Relaxed structures: Pnnm RuAs2(010) on Pm-3m K3AuO(110)

5 cells of RuAs2(010) on 2 of K3AuO(110), with [100] along [001]; the film is strained by −1.9% and −4.5% in the plane and +1.5% along its normal. The learned potential PET-MAD placed the film on the substrate, for up to three pairs of terminations. DFT then relaxed up to 6 Å on each side of the interface, with the rest of the substrate held and the rest of the film rigid, and the same atoms of each slab alone.

The interface (80 As, 12 Au, 36 K, 12 O and 40 Ru atoms), relaxed in r2SCAN+rVV10:
180
Lattice="5.1855 0 0 0 14.6668 0 0 0 60.48" pbc="T T F"
K 2.588 2.063 6.671
K 2.588 9.396 6.671
K 0.002 6.961 8.036
K 0.002 14.295 8.036
O 2.59 0.08 8.065
O 2.59 7.414 8.065
Au 5.181 3.418 8.31
Au 5.181 10.751 8.31
K 2.59 5.343 9.726
K 2.59 12.677 9.726
K 2.592 1.646 10.115
K 2.592 8.979 10.115
Au 0 0 11.741
K 0 3.667 11.741
O 2.593 3.667 11.741
Au 0 7.333 11.741
K 0 11 11.741
O 2.593 11 11.741
K 2.593 1.833 13.575
K 2.593 5.5 13.575
K 2.593 9.167 13.575
K 2.593 12.833 13.575
K 0 0 15.408
O 2.593 0 15.408
Au 0 3.667 15.408
K 0 7.333 15.408
O 2.593 7.333 15.408
Au 0 11 15.408
K 2.593 1.833 17.241
K 2.593 5.5 17.241
K 2.593 9.167 17.241
K 2.593 12.833 17.241
Au 0 0 19.075
K 0 3.667 19.075
O 2.593 3.667 19.075
Au 0 7.333 19.075
K 0 11 19.075
O 2.593 11 19.075
K 2.593 1.833 20.908
K 2.593 5.5 20.908
K 2.593 9.167 20.908
K 2.593 12.833 20.908
Au 5.184 3.632 22.591
Au 0.002 10.952 22.602
O 2.586 0.019 22.736
O 2.583 7.333 22.676
K 5.176 7.344 22.719
K 5.18 0.037 22.841
K 2.59 5.3 24.334
K 2.611 12.656 24.422
K 2.567 8.941 24.758
K 2.575 1.622 24.924
Au 5.145 7.042 26.015
Au 5.131 14.395 26.202
O 2.607 3.816 26.337
O 2.595 10.979 26.296
K 5.182 10.447 26.727
K 0.009 3.4 26.758
K 2.535 5.865 27.783
K 2.481 12.857 27.896
As 5.158 8.384 29.938
As 5.164 2.505 29.986
As 5.158 5.446 29.991
As 5.161 11.34 29.997
As 5.157 14.26 29.968
Ru 3.475 9.854 31.043
Ru 3.47 1.053 31.063
Ru 3.471 3.977 31.056
Ru 3.473 6.931 31.056
Ru 3.473 12.796 31.081
As 1.674 2.518 31.777
As 1.687 5.455 31.776
As 1.671 8.392 31.758
As 1.686 11.322 31.78
As 1.673 14.256 31.78
As 4.266 1.056 33.239
As 4.267 3.989 33.236
As 4.265 6.922 33.239
As 4.268 9.854 33.226
As 4.263 12.789 33.257
Ru 0.812 2.523 34.087
Ru 0.812 5.456 34.084
Ru 0.811 8.39 34.081
Ru 0.812 11.32 34.087
Ru 0.811 14.256 34.091
As 2.531 1.056 34.948
As 2.531 3.989 34.947
As 2.529 6.924 34.948
As 2.534 9.853 34.942
As 2.526 12.788 34.957
As 5.143 2.528 36.37
As 5.143 5.462 36.37
As 5.143 8.395 36.37
As 5.143 11.328 36.37
As 5.143 14.262 36.37
Ru 3.408 1.052 37.228
Ru 3.408 3.985 37.228
Ru 3.408 6.918 37.228
Ru 3.408 9.852 37.228
Ru 3.408 12.785 37.228
As 1.673 2.517 38.087
As 1.673 5.45 38.087
As 1.673 8.383 38.087
As 1.673 11.317 38.087
As 1.673 14.25 38.087
As 4.268 1.05 39.51
As 4.268 3.983 39.51
As 4.268 6.917 39.51
As 4.268 9.85 39.51
As 4.268 12.783 39.51
Ru 0.817 2.516 40.369
Ru 0.817 5.449 40.369
Ru 0.817 8.382 40.369
Ru 0.817 11.316 40.369
Ru 0.817 14.249 40.369
As 2.553 1.056 41.227
As 2.553 3.989 41.227
As 2.553 6.923 41.227
As 2.553 9.856 41.227
As 2.553 12.789 41.227
As 5.143 2.528 42.652
As 5.143 5.462 42.652
As 5.143 8.395 42.652
As 5.143 11.328 42.652
As 5.143 14.262 42.652
Ru 3.408 1.052 43.511
Ru 3.408 3.985 43.511
Ru 3.408 6.918 43.511
Ru 3.408 9.852 43.511
Ru 3.408 12.785 43.511
As 1.673 2.517 44.369
As 1.673 5.45 44.369
As 1.673 8.383 44.369
As 1.673 11.317 44.369
As 1.673 14.25 44.369
As 4.268 1.05 45.792
As 4.268 3.983 45.792
As 4.268 6.917 45.792
As 4.268 9.85 45.792
As 4.268 12.783 45.792
Ru 0.817 2.516 46.652
Ru 0.817 5.449 46.652
Ru 0.817 8.382 46.652
Ru 0.817 11.316 46.652
Ru 0.817 14.249 46.652
As 2.553 1.056 47.51
As 2.553 3.989 47.51
As 2.553 6.923 47.51
As 2.553 9.856 47.51
As 2.553 12.789 47.51
As 5.137 2.52 48.923
As 5.137 5.454 48.923
As 5.137 8.387 48.923
As 5.137 11.32 48.923
As 5.137 14.254 48.923
Ru 3.418 1.052 49.778
Ru 3.418 3.985 49.778
Ru 3.418 6.919 49.778
Ru 3.418 9.852 49.778
Ru 3.418 12.785 49.778
As 1.687 2.519 50.636
As 1.687 5.453 50.636
As 1.687 8.386 50.636
As 1.687 11.32 50.636
As 1.687 14.253 50.636
As 4.296 1.053 52.065
As 4.296 3.986 52.065
As 4.296 6.92 52.065
As 4.296 9.853 52.065
As 4.296 12.786 52.065
Ru 0.88 2.517 52.82
Ru 0.88 5.45 52.82
Ru 0.88 8.383 52.82
Ru 0.88 11.317 52.82
Ru 0.88 14.25 52.82
As 2.609 1.057 53.845
As 2.609 3.99 53.845
As 2.609 6.924 53.845
As 2.609 9.857 53.845
As 2.609 12.79 53.845

The strained slab of Pnnm RuAs2(010) alone (80 As and 40 Ru atoms), relaxed in r2SCAN+rVV10:
120
Lattice="5.1855 0 0 0 14.6668 0 0 0 38.4" pbc="T T F"
As 5.164 2.528 7.244
As 5.164 5.462 7.244
As 5.164 8.395 7.244
As 5.164 11.328 7.244
As 5.164 14.262 7.244
Ru 3.454 1.06 8.314
Ru 3.454 3.994 8.314
Ru 3.454 6.927 8.314
Ru 3.454 9.861 8.314
Ru 3.454 12.794 8.314
As 1.657 2.528 9.036
As 1.657 5.461 9.036
As 1.657 8.394 9.036
As 1.657 11.328 9.036
As 1.657 14.261 9.036
As 4.248 1.06 10.487
As 4.248 3.994 10.487
As 4.248 6.927 10.487
As 4.248 9.861 10.487
As 4.248 12.794 10.487
Ru 0.79 2.527 11.348
Ru 0.79 5.461 11.348
Ru 0.79 8.394 11.348
Ru 0.79 11.327 11.348
Ru 0.79 14.261 11.348
As 2.511 1.06 12.205
As 2.511 3.994 12.205
As 2.511 6.927 12.205
As 2.511 9.86 12.205
As 2.511 12.794 12.205
As 5.124 2.533 13.63
As 5.124 5.466 13.63
As 5.124 8.399 13.63
As 5.124 11.333 13.63
As 5.124 14.266 13.63
Ru 3.389 1.056 14.488
Ru 3.389 3.989 14.488
Ru 3.389 6.923 14.488
Ru 3.389 9.856 14.488
Ru 3.389 12.789 14.488
As 1.655 2.521 15.347
As 1.655 5.455 15.347
As 1.655 8.388 15.347
As 1.655 11.321 15.347
As 1.655 14.255 15.347
As 4.249 1.054 16.77
As 4.249 3.988 16.77
As 4.249 6.921 16.77
As 4.249 9.854 16.77
As 4.249 12.788 16.77
Ru 0.798 2.52 17.629
Ru 0.798 5.454 17.629
Ru 0.798 8.387 17.629
Ru 0.798 11.32 17.629
Ru 0.798 14.254 17.629
As 2.534 1.06 18.487
As 2.534 3.994 18.487
As 2.534 6.927 18.487
As 2.534 9.86 18.487
As 2.534 12.794 18.487
As 5.124 2.533 19.912
As 5.124 5.466 19.912
As 5.124 8.399 19.912
As 5.124 11.333 19.912
As 5.124 14.266 19.912
Ru 3.389 1.056 20.771
Ru 3.389 3.989 20.771
Ru 3.389 6.923 20.771
Ru 3.389 9.856 20.771
Ru 3.389 12.789 20.771
As 1.655 2.521 21.629
As 1.655 5.455 21.629
As 1.655 8.388 21.629
As 1.655 11.321 21.629
As 1.655 14.255 21.629
As 4.249 1.054 23.052
As 4.249 3.988 23.052
As 4.249 6.921 23.052
As 4.249 9.854 23.052
As 4.249 12.788 23.052
Ru 0.798 2.52 23.912
Ru 0.798 5.454 23.912
Ru 0.798 8.387 23.912
Ru 0.798 11.32 23.912
Ru 0.798 14.254 23.912
As 2.534 1.06 24.77
As 2.534 3.994 24.77
As 2.534 6.927 24.77
As 2.534 9.86 24.77
As 2.534 12.794 24.77
As 5.118 2.525 26.183
As 5.118 5.458 26.183
As 5.118 8.391 26.183
As 5.118 11.325 26.183
As 5.118 14.258 26.183
Ru 3.399 1.056 27.038
Ru 3.399 3.99 27.038
Ru 3.399 6.923 27.038
Ru 3.399 9.856 27.038
Ru 3.399 12.79 27.038
As 1.668 2.524 27.896
As 1.668 5.457 27.896
As 1.668 8.391 27.896
As 1.668 11.324 27.896
As 1.668 14.257 27.896
As 4.277 1.058 29.325
As 4.277 3.991 29.325
As 4.277 6.924 29.325
As 4.277 9.857 29.325
As 4.277 12.791 29.325
Ru 0.861 2.521 30.08
Ru 0.861 5.455 30.08
Ru 0.861 8.388 30.08
Ru 0.861 11.321 30.08
Ru 0.861 14.255 30.08
As 2.591 1.061 31.105
As 2.591 3.995 31.105
As 2.591 6.928 31.105
As 2.591 9.861 31.105
As 2.591 12.795 31.105
